Relaxed structures: amorphous Hf0.7Sc0.3O1.13N0.48 on GaN

The learned potential PET-MAD made the insulator by melting and quenching. DFT then relaxed each cell, the stacks only partly.

A periodic stack with two interfaces, and hydrogen caps where the channel is cut (Ga120H18Hf30N143O54Sc13), relaxed in r2SCAN:
378
Lattice="9.5674 5.5237 0 -9.5674 5.5237 0 0 0 44.5334" pbc="T T T"
Ga 1.618 2.746 0.02
Ga -6.347 5.497 0.035
Ga -3.16 5.491 0.029
Ga 3.193 5.536 0.03
Ga 6.39 5.516 0.006
Ga -1.61 8.286 0.033
Ga 4.778 2.764 0.072
Ga 4.783 8.26 0.163
N -3.143 1.83 0.637
N 0.014 1.833 0.601
N -7.943 4.595 0.639
N -1.551 4.601 0.643
N 1.6 4.601 0.611
N 7.995 4.617 0.605
N -3.195 7.344 0.645
N -0.011 7.373 0.637
N -4.765 4.593 0.681
N 4.788 4.615 0.66
N -6.372 7.341 0.655
N 3.161 7.357 0.667
Ga -3.172 1.838 2.595
Ga -0.001 1.838 2.565
Ga -4.782 4.609 2.619
Ga -1.582 4.602 2.581
Ga 1.589 4.606 2.576
Ga 4.782 4.609 2.605
Ga 7.981 4.607 2.576
Ga -6.381 7.359 2.604
Ga -3.186 7.36 2.598
Ga 0.003 7.364 2.573
Ga 3.171 7.365 2.604
Ga 1.596 10.121 2.576
N 0 0 3.237
N -4.784 2.762 3.237
N -1.595 2.762 3.237
N 1.595 2.762 3.237
N 4.784 2.762 3.237
N -6.378 5.524 3.237
N -3.189 5.524 3.237
N 0 5.524 3.237
N 3.189 5.524 3.237
N 6.378 5.524 3.237
N -1.595 8.286 3.237
N 1.595 8.286 3.237
Ga 0 0 5.194
Ga -4.784 2.762 5.194
Ga -1.595 2.762 5.194
Ga 1.595 2.762 5.194
Ga 4.784 2.762 5.194
Ga -6.378 5.524 5.194
Ga -3.189 5.524 5.194
Ga 0 5.524 5.194
Ga 3.189 5.524 5.194
Ga 6.378 5.524 5.194
Ga -1.595 8.286 5.194
Ga 1.595 8.286 5.194
N -3.189 1.841 5.835
N 0 1.841 5.835
N 3.189 1.841 5.835
N -7.973 4.603 5.835
N -4.784 4.603 5.835
N -1.595 4.603 5.835
N 1.595 4.603 5.835
N 4.784 4.603 5.835
N 7.973 4.603 5.835
N -3.189 7.365 5.835
N 0 7.365 5.835
N 3.189 7.365 5.835
Ga -3.189 1.841 7.792
Ga 0 1.841 7.792
Ga 3.189 1.841 7.792
Ga -7.973 4.603 7.792
Ga -4.784 4.603 7.792
Ga -1.595 4.603 7.792
Ga 1.595 4.603 7.792
Ga 4.784 4.603 7.792
Ga 7.973 4.603 7.792
Ga -3.189 7.365 7.792
Ga 0 7.365 7.792
Ga 3.189 7.365 7.792
N 0 0 8.432
N -4.784 2.762 8.432
N -1.595 2.762 8.432
N 1.595 2.762 8.432
N 4.784 2.762 8.432
N -6.378 5.524 8.432
N -3.189 5.524 8.432
N 0 5.524 8.432
N 3.189 5.524 8.432
N 6.378 5.524 8.432
N -1.595 8.286 8.432
N 1.595 8.286 8.432
Ga 0 0 10.389
Ga -4.784 2.762 10.389
Ga -1.595 2.762 10.389
Ga 1.595 2.762 10.389
Ga 4.784 2.762 10.389
Ga -6.378 5.524 10.389
Ga -3.189 5.524 10.389
Ga 0 5.524 10.389
Ga 3.189 5.524 10.389
Ga 6.378 5.524 10.389
Ga -1.595 8.286 10.389
Ga 1.595 8.286 10.389
N -3.189 1.841 11.029
N 0 1.841 11.029
N 3.189 1.841 11.029
N -7.973 4.603 11.029
N -4.784 4.603 11.029
N -1.595 4.603 11.029
N 1.595 4.603 11.029
N 4.784 4.603 11.029
N 7.973 4.603 11.029
N -3.189 7.365 11.029
N 0 7.365 11.029
N 3.189 7.365 11.029
H -3.189 1.841 12.049
H 0 1.841 12.049
H 3.189 1.841 12.049
H -7.973 4.603 12.049
H -1.595 4.603 12.049
H 4.784 4.603 12.049
H -3.189 7.365 12.049
H 0 7.365 12.049
H 3.189 7.365 12.049
H -3.189 1.841 16.009
H 0 1.841 16.009
H 3.189 1.841 16.009
H -7.973 4.603 16.009
H -1.595 4.603 16.009
H 4.784 4.603 16.009
H -3.189 7.365 16.009
H 0 7.365 16.009
H 3.189 7.365 16.009
N -3.189 1.841 17.029
N 0 1.841 17.029
N 3.189 1.841 17.029
N -7.973 4.603 17.029
N -4.784 4.603 17.029
N -1.595 4.603 17.029
N 1.595 4.603 17.029
N 4.784 4.603 17.029
N 7.973 4.603 17.029
N -3.189 7.365 17.029
N 0 7.365 17.029
N 3.189 7.365 17.029
Ga 0 0 17.669
Ga -4.784 2.762 17.669
Ga -1.595 2.762 17.669
Ga 1.595 2.762 17.669
Ga 4.784 2.762 17.669
Ga -6.378 5.524 17.669
Ga -3.189 5.524 17.669
Ga 0 5.524 17.669
Ga 3.189 5.524 17.669
Ga 6.378 5.524 17.669
Ga -1.595 8.286 17.669
Ga 1.595 8.286 17.669
N 0 0 19.626
N -4.784 2.762 19.626
N -1.595 2.762 19.626
N 1.595 2.762 19.626
N 4.784 2.762 19.626
N -6.378 5.524 19.626
N -3.189 5.524 19.626
N 0 5.524 19.626
N 3.189 5.524 19.626
N 6.378 5.524 19.626
N -1.595 8.286 19.626
N 1.595 8.286 19.626
Ga -3.189 1.841 20.266
Ga 0 1.841 20.266
Ga 3.189 1.841 20.266
Ga -7.973 4.603 20.266
Ga -4.784 4.603 20.266
Ga -1.595 4.603 20.266
Ga 1.595 4.603 20.266
Ga 4.784 4.603 20.266
Ga 7.973 4.603 20.266
Ga -3.189 7.365 20.266
Ga 0 7.365 20.266
Ga 3.189 7.365 20.266
N -3.189 1.841 22.223
N 0 1.841 22.223
N 3.189 1.841 22.223
N -7.973 4.603 22.223
N -4.784 4.603 22.223
N -1.595 4.603 22.223
N 1.595 4.603 22.223
N 4.784 4.603 22.223
N 7.973 4.603 22.223
N -3.189 7.365 22.223
N 0 7.365 22.223
N 3.189 7.365 22.223
Ga 0 0 22.863
Ga -4.784 2.762 22.863
Ga -1.595 2.762 22.863
Ga 1.595 2.762 22.863
Ga 4.784 2.762 22.863
Ga -6.378 5.524 22.863
Ga -3.189 5.524 22.863
Ga 0 5.524 22.863
Ga 3.189 5.524 22.863
Ga 6.378 5.524 22.863
Ga -1.595 8.286 22.863
Ga 1.595 8.286 22.863
N 0 0 24.82
N -4.784 2.762 24.82
N -1.595 2.762 24.82
N 1.595 2.762 24.82
N 4.784 2.762 24.82
N -6.378 5.524 24.82
N -3.189 5.524 24.82
N 0 5.524 24.82
N 3.189 5.524 24.82
N 6.378 5.524 24.82
N -1.595 8.286 24.82
N 1.595 8.286 24.82
Ga 6.382 7.36 25.449
Ga -0.004 1.844 25.477
Ga 3.191 1.845 25.467
Ga -4.782 4.606 25.45
Ga -1.597 4.605 25.468
Ga 1.591 4.602 25.464
Ga 4.784 4.605 25.473
Ga -3.184 7.37 25.471
Ga -0.002 7.373 25.476
Ga 3.179 7.362 25.458
Ga -1.598 10.122 25.475
Ga 1.59 10.127 25.469
N -0.017 1.852 27.433
N 3.189 1.855 27.432
N -7.993 4.617 27.43
N -4.803 4.594 27.386
N -1.6 4.623 27.409
N 1.577 4.598 27.42
N 4.771 4.618 27.437
N 7.958 4.6 27.427
N 6.365 7.345 27.387
N -3.186 7.391 27.401
N 0.005 7.393 27.432
N 3.151 7.354 27.406
Ga -6.38 5.531 28.02
Ga 6.377 5.524 28.046
Ga 9.544 5.529 28.046
Ga -0.007 5.551 28.011
Ga -4.773 8.289 28.048
Ga 4.77 8.266 27.959
Ga -1.644 2.779 28.08
Ga 1.587 2.76 28.057
Ga -3.223 5.537 28.067
Ga 3.161 5.527 28.059
Ga -1.596 8.284 28.14
Ga 1.595 8.308 28.08
O 4.669 8.111 29.792
O 1.553 2.71 29.939
O 4.858 2.812 29.925
O 3.099 5.302 29.905
O -6.408 5.462 29.869
O 0.063 5.644 29.914
O 9.333 5.619 29.91
N -3.226 5.676 29.909
N -1.802 2.82 29.95
O 6.35 5.492 29.977
N -1.494 8.346 30.045
O 1.681 8.368 29.972
Sc -1.661 4.709 30.759
Sc -0.174 1.932 30.862
Sc -3.374 1.952 31.019
Hf -6.069 3.763 30.979
Sc 4.653 4.647 30.967
Hf -3.198 7.297 30.978
Sc 1.612 4.502 31.077
Hf 8.014 4.682 31.123
Hf 0.221 7.508 31.149
Sc -6.519 6.943 31.344
O -0.229 3.843 32.038
O -4.108 3.598 32.074
O -1.587 6.482 32.141
O 3.244 3.713 32.181
O 1.256 1.446 32.285
O 1.198 6.085 32.328
O 4.856 6.221 32.308
N 7.889 6.474 32.335
O 6.41 3.804 32.367
O -6.374 5.167 32.398
O -4.703 7.099 32.369
O -0.344 9.048 32.412
O 2.586 8.242 32.462
Hf 3.083 6.732 33.648
Hf 4.477 2.986 33.823
Hf -0.276 5.026 33.77
Hf 0.029 1.468 33.853
Sc -7.413 4.337 33.896
Hf 6.398 5.988 33.909
Hf -1.808 8.379 33.925
Hf -4.205 4.031 34.05
O 1.732 5.389 34.64
N 5.043 7.569 34.613
N -2.373 4.609 34.696
O 4.79 4.799 34.721
N 0.191 3.271 34.778
N -0.643 6.984 34.812
O -1.777 1.499 35.035
N -8.752 5.457 35.009
O 3.108 2.446 35.098
N 7.481 4.478 35.057
O -5.704 4.932 35.107
N -3.56 7.661 35.079
N 2.405 8.009 35.167
Sc 1.786 3.768 35.941
Hf -2.207 6.172 36.138
Hf 0.992 6.802 36.118
Sc -1.555 3.173 36.239
Sc 8.744 5.696 36.341
Sc -5.343 6.685 36.451
Hf 6.127 3.849 36.589
Hf 4.31 7.262 36.564
Sc 2.013 9.839 36.829
N -0.468 5.181 36.948
O 2.566 5.776 37.161
O -0.43 1.965 37.347
O 0.663 8.226 37.438
N -3.413 2.492 37.476
O 5.077 5.564 37.482
O -6.898 6.178 37.543
O -2.136 7.884 37.54
O 4.52 3.002 37.567
N -3.748 5.682 37.552
O 3.527 8.773 37.639
O 7.47 4.893 37.813
O 0.454 10.64 37.936
O 1.82 3.419 38.02
Hf 1.141 1.486 38.574
Hf -4.366 3.901 38.624
Hf -0.718 9.081 38.634
Hf 3.613 4.517 38.689
Hf 0.398 5.034 38.865
Hf 6.496 6.51 39.012
Hf -2.879 6.657 39.28
O 2.093 5.653 39.85
O -1.314 0.979 39.951
N -0.866 6.281 39.959
N 5.269 5.025 40.135
O -2.063 8.576 40.127
N -3.141 4.78 40.152
N 5.36 7.842 40.24
O 0.518 9.023 40.226
O -6.003 4.45 40.302
O 3.099 3.45 40.434
N 0.1 3.647 40.362
N 1.656 0.988 40.49
O -4.35 7.362 40.497
Sc -0.187 1.66 41.428
Hf -7.808 4.549 41.406
Hf -1.445 4.621 41.409
Hf -6.207 7.292 41.429
Hf 6.102 3.575 41.458
Hf -4.525 4.14 41.594
Hf 1.722 4.564 41.594
Hf 4.769 6.434 41.613
Hf -0.232 7.619 41.602
N 0.062 5.653 42.532
O -1.412 2.872 42.622
O -9.265 5.585 42.645
N 1.422 8.397 42.58
O 1.827 2.782 42.674
O 6.182 5.383 42.664
O -6.151 5.458 42.666
O 3.175 5.591 42.659
O -1.797 8.325 42.695
O 4.703 2.799 42.771
O -3.116 5.157 42.754
O 4.787 8.103 42.865
Ga 0.01 5.555 44.45
Ga 1.588 8.282 44.424
Ga -1.57 2.782 44.478
Ga -9.515 5.503 44.472

A periodic stack with two interfaces, and hydrogen caps where the channel is cut (Ga120H18Hf30N143O54Sc13), relaxed in r2SCAN:
378
Lattice="9.5674 5.5237 0 -9.5674 5.5237 0 0 0 44.512" pbc="T T T"
Ga -1.575 2.711 0.049
Ga -6.384 5.507 0.033
Ga 6.364 5.507 0.005
Ga -4.794 8.261 0.01
Ga -1.583 8.268 0.027
Ga 0.003 11.016 0.001
Ga -3.184 5.519 0.051
Ga 4.771 8.252 0.051
N 0.011 1.802 0.647
N -4.783 4.588 0.646
N -1.583 4.576 0.631
N 1.591 4.578 0.642
N 4.771 4.578 0.626
N 0.001 7.34 0.626
N 3.187 7.325 0.642
N -3.18 7.359 0.644
N -1.592 10.104 0.643
N 1.588 10.095 0.638
N 6.379 7.343 0.661
N -6.389 7.352 0.655
Ga 0.007 1.835 2.592
Ga 3.185 1.843 2.589
Ga -4.786 4.602 2.598
Ga -1.587 4.601 2.589
Ga 1.596 4.6 2.582
Ga 4.779 4.602 2.58
Ga -3.188 7.369 2.598
Ga 0.004 7.363 2.578
Ga 3.184 7.358 2.585
Ga 6.379 7.361 2.601
Ga -1.592 10.126 2.59
Ga 1.592 10.12 2.583
N 0 0 3.237
N -4.784 2.762 3.237
N -1.595 2.762 3.237
N 1.595 2.762 3.237
N 4.784 2.762 3.237
N -6.378 5.524 3.237
N -3.189 5.524 3.237
N 0 5.524 3.237
N 3.189 5.524 3.237
N 6.378 5.524 3.237
N -1.595 8.286 3.237
N 1.595 8.286 3.237
Ga 0 0 5.194
Ga -4.784 2.762 5.194
Ga -1.595 2.762 5.194
Ga 1.595 2.762 5.194
Ga 4.784 2.762 5.194
Ga -6.378 5.524 5.194
Ga -3.189 5.524 5.194
Ga 0 5.524 5.194
Ga 3.189 5.524 5.194
Ga 6.378 5.524 5.194
Ga -1.595 8.286 5.194
Ga 1.595 8.286 5.194
N -3.189 1.841 5.835
N 0 1.841 5.835
N 3.189 1.841 5.835
N -7.973 4.603 5.835
N -4.784 4.603 5.835
N -1.595 4.603 5.835
N 1.595 4.603 5.835
N 4.784 4.603 5.835
N 7.973 4.603 5.835
N -3.189 7.365 5.835
N 0 7.365 5.835
N 3.189 7.365 5.835
Ga -3.189 1.841 7.792
Ga 0 1.841 7.792
Ga 3.189 1.841 7.792
Ga -7.973 4.603 7.792
Ga -4.784 4.603 7.792
Ga -1.595 4.603 7.792
Ga 1.595 4.603 7.792
Ga 4.784 4.603 7.792
Ga 7.973 4.603 7.792
Ga -3.189 7.365 7.792
Ga 0 7.365 7.792
Ga 3.189 7.365 7.792
N 0 0 8.432
N -4.784 2.762 8.432
N -1.595 2.762 8.432
N 1.595 2.762 8.432
N 4.784 2.762 8.432
N -6.378 5.524 8.432
N -3.189 5.524 8.432
N 0 5.524 8.432
N 3.189 5.524 8.432
N 6.378 5.524 8.432
N -1.595 8.286 8.432
N 1.595 8.286 8.432
Ga 0 0 10.389
Ga -4.784 2.762 10.389
Ga -1.595 2.762 10.389
Ga 1.595 2.762 10.389
Ga 4.784 2.762 10.389
Ga -6.378 5.524 10.389
Ga -3.189 5.524 10.389
Ga 0 5.524 10.389
Ga 3.189 5.524 10.389
Ga 6.378 5.524 10.389
Ga -1.595 8.286 10.389
Ga 1.595 8.286 10.389
N -3.189 1.841 11.029
N 0 1.841 11.029
N 3.189 1.841 11.029
N -7.973 4.603 11.029
N -4.784 4.603 11.029
N -1.595 4.603 11.029
N 1.595 4.603 11.029
N 4.784 4.603 11.029
N 7.973 4.603 11.029
N -3.189 7.365 11.029
N 0 7.365 11.029
N 3.189 7.365 11.029
H -3.189 1.841 12.049
H 0 1.841 12.049
H 3.189 1.841 12.049
H -7.973 4.603 12.049
H -1.595 4.603 12.049
H 4.784 4.603 12.049
H -3.189 7.365 12.049
H 0 7.365 12.049
H 3.189 7.365 12.049
H -3.189 1.841 16.009
H 0 1.841 16.009
H 3.189 1.841 16.009
H -7.973 4.603 16.009
H -1.595 4.603 16.009
H 4.784 4.603 16.009
H -3.189 7.365 16.009
H 0 7.365 16.009
H 3.189 7.365 16.009
N -3.189 1.841 17.029
N 0 1.841 17.029
N 3.189 1.841 17.029
N -7.973 4.603 17.029
N -4.784 4.603 17.029
N -1.595 4.603 17.029
N 1.595 4.603 17.029
N 4.784 4.603 17.029
N 7.973 4.603 17.029
N -3.189 7.365 17.029
N 0 7.365 17.029
N 3.189 7.365 17.029
Ga 0 0 17.669
Ga -4.784 2.762 17.669
Ga -1.595 2.762 17.669
Ga 1.595 2.762 17.669
Ga 4.784 2.762 17.669
Ga -6.378 5.524 17.669
Ga -3.189 5.524 17.669
Ga 0 5.524 17.669
Ga 3.189 5.524 17.669
Ga 6.378 5.524 17.669
Ga -1.595 8.286 17.669
Ga 1.595 8.286 17.669
N 0 0 19.626
N -4.784 2.762 19.626
N -1.595 2.762 19.626
N 1.595 2.762 19.626
N 4.784 2.762 19.626
N -6.378 5.524 19.626
N -3.189 5.524 19.626
N 0 5.524 19.626
N 3.189 5.524 19.626
N 6.378 5.524 19.626
N -1.595 8.286 19.626
N 1.595 8.286 19.626
Ga -3.189 1.841 20.266
Ga 0 1.841 20.266
Ga 3.189 1.841 20.266
Ga -7.973 4.603 20.266
Ga -4.784 4.603 20.266
Ga -1.595 4.603 20.266
Ga 1.595 4.603 20.266
Ga 4.784 4.603 20.266
Ga 7.973 4.603 20.266
Ga -3.189 7.365 20.266
Ga 0 7.365 20.266
Ga 3.189 7.365 20.266
N -3.189 1.841 22.223
N 0 1.841 22.223
N 3.189 1.841 22.223
N -7.973 4.603 22.223
N -4.784 4.603 22.223
N -1.595 4.603 22.223
N 1.595 4.603 22.223
N 4.784 4.603 22.223
N 7.973 4.603 22.223
N -3.189 7.365 22.223
N 0 7.365 22.223
N 3.189 7.365 22.223
Ga 0 0 22.863
Ga -4.784 2.762 22.863
Ga -1.595 2.762 22.863
Ga 1.595 2.762 22.863
Ga 4.784 2.762 22.863
Ga -6.378 5.524 22.863
Ga -3.189 5.524 22.863
Ga 0 5.524 22.863
Ga 3.189 5.524 22.863
Ga 6.378 5.524 22.863
Ga -1.595 8.286 22.863
Ga 1.595 8.286 22.863
N 0 0 24.82
N -4.784 2.762 24.82
N -1.595 2.762 24.82
N 1.595 2.762 24.82
N 4.784 2.762 24.82
N -6.378 5.524 24.82
N -3.189 5.524 24.82
N 0 5.524 24.82
N 3.189 5.524 24.82
N 6.378 5.524 24.82
N -1.595 8.286 24.82
N 1.595 8.286 24.82
Ga -0.01 1.838 25.449
Ga 3.198 1.847 25.44
Ga -7.979 4.606 25.445
Ga 1.597 4.62 25.44
Ga -4.776 4.602 25.476
Ga -1.595 4.599 25.468
Ga 4.791 4.602 25.472
Ga 7.964 4.606 25.474
Ga -3.19 7.365 25.483
Ga 0.002 7.38 25.465
Ga 3.197 7.378 25.477
Ga 6.374 7.366 25.494
N -0.008 1.843 27.388
N -3.211 1.864 27.439
N 3.192 1.871 27.385
N -7.983 4.633 27.382
N -4.775 4.634 27.448
N -1.585 4.612 27.414
N 4.785 4.597 27.426
N 7.942 4.625 27.412
N 1.598 4.673 27.385
N 0.012 7.428 27.412
N 3.219 7.415 27.443
N -3.206 7.367 27.456
Ga 1.568 2.806 27.909
Ga 9.551 5.531 28.013
Ga -6.399 5.551 27.971
Ga -0.009 5.581 27.982
Ga 3.219 5.56 28.017
Ga -4.76 2.811 28.134
Ga -1.583 2.764 28.11
Ga 4.766 2.77 28.069
Ga -3.168 5.525 28.089
Ga 6.359 5.549 28.138
Ga -1.608 8.317 28.092
Ga 1.625 8.329 28.059
O 1.65 2.976 29.722
O -6.483 5.675 29.825
O 0.006 5.724 29.85
O 3.246 5.66 29.873
O 1.702 8.618 29.904
O -0.169 10.858 29.882
N -1.657 2.55 29.952
O 4.642 2.692 30.023
O -2.961 5.36 29.961
N 6.229 5.471 30.034
N -1.647 8.211 29.986
O -4.774 3.01 30.052
Sc 1.606 4.897 30.809
Hf 2.926 1.969 30.881
Hf 0.029 9.097 30.922
Hf -1.528 6.366 31.018
Hf 7.928 6.376 30.998
Hf 6.167 3.674 31.136
Hf -2.891 3.572 31.203
Hf -6.221 4.228 31.302
Hf 4.575 6.448 31.281
N 2.043 3.378 32.206
O -1.728 9.933 32.202
N -3.061 1.784 32.281
N -1.249 4.539 32.266
O -0.252 7.501 32.26
O 1.575 9.449 32.308
N 4.977 4.804 32.446
O 2.268 6.008 32.366
O -3.088 7.416 32.353
O 3.776 8.022 32.398
O 0.007 1.03 32.465
N -6.451 6.072 32.455
O -4.303 4.595 32.57
Hf 0.344 2.88 33.233
Sc 3.244 4.412 33.536
Hf -8.199 5.526 33.607
Hf -4.704 6.572 33.727
Hf 1.503 7.3 33.797
Sc 6.587 5.734 33.866
Hf -1.627 8.11 33.955
Hf -4.808 3.151 34.1
Hf -1.615 4.989 34.209
O 1.617 1.966 34.42
O 0.037 9.311 34.377
O 4.355 2.844 34.56
N -2.941 6.569 34.846
N -0.239 6.579 34.762
O 2.42 5.677 34.944
O 5.163 6.811 34.867
O -1.459 0.968 34.997
N 2.884 8.422 34.996
N -0.289 3.729 35.055
N -2.55 9.535 35.13
O -3.093 3.746 35.164
O -5.292 5.234 35.198
O -8.233 5.452 35.596
Hf -0.74 10.417 36.058
Hf 5.403 3.384 36.327
Hf 3.676 6.665 36.314
Sc -1.713 2.604 36.393
Sc 1.472 1.944 36.483
Hf 0.221 5.404 36.562
Hf -3.417 5.535 36.595
Hf -6.796 4.338 36.656
O 3.43 2.753 37.155
O -0.313 1.169 37.279
N -1.696 4.685 37.281
N 4.714 5.066 37.405
O 1.065 3.725 37.492
O 2.004 6.07 37.458
O 0.861 9.433 37.523
N -3.625 7.375 37.658
N 3.392 8.168 37.674
O -3.192 1.998 37.829
O 7.694 4.459 37.79
O -7.241 6.091 37.834
O -4.945 4.957 37.886
O -0.356 6.878 37.982
Hf 2.833 4.34 38.311
Hf -5.517 6.876 38.597
Sc 1.457 7.712 38.65
Sc -1.849 8.106 38.767
Sc -9.229 5.486 38.927
Hf 6.415 5.827 38.881
Hf -4.735 3.094 39.061
Sc -1.343 4.866 39.369
O -3.076 3.997 40.006
O 4.973 6.801 40.017
N 2.982 3.381 40.077
N 8.131 6.156 40.15
O 0.121 9.015 40.207
O -2.91 9.156 40.222
N 1.593 6.351 40.324
O -1.671 6.651 40.322
O 3.272 8.963 40.32
O -0.091 3.681 40.429
O -4.846 6.589 40.417
N -8.067 6.298 40.465
Hf -0.115 1.845 41.38
Hf 1.658 4.545 41.402
Sc -7.723 4.474 41.509
Hf 0.147 7.28 41.531
Hf 3.086 1.795 41.582
Hf 7.793 4.637 41.587
Sc -3.285 7.207 41.578
Sc 3.409 7.214 41.564
Sc -3.153 3.639 41.952
N 1.517 2.754 42.58
O 3.073 5.473 42.626
O 0.142 5.561 42.634
O -1.578 8.234 42.613
N 1.648 8.198 42.573
O -0.09 10.984 42.62
O -1.591 2.644 42.695
O 6.451 5.372 42.712
O -3.126 5.489 42.7
O -6.523 5.557 42.706
O -4.81 7.985 42.698
O 4.832 8.222 42.705
Ga 1.609 8.255 44.449
Ga 1.584 2.743 44.47
Ga 0.013 5.493 44.496
Ga 3.179 5.484 44.485
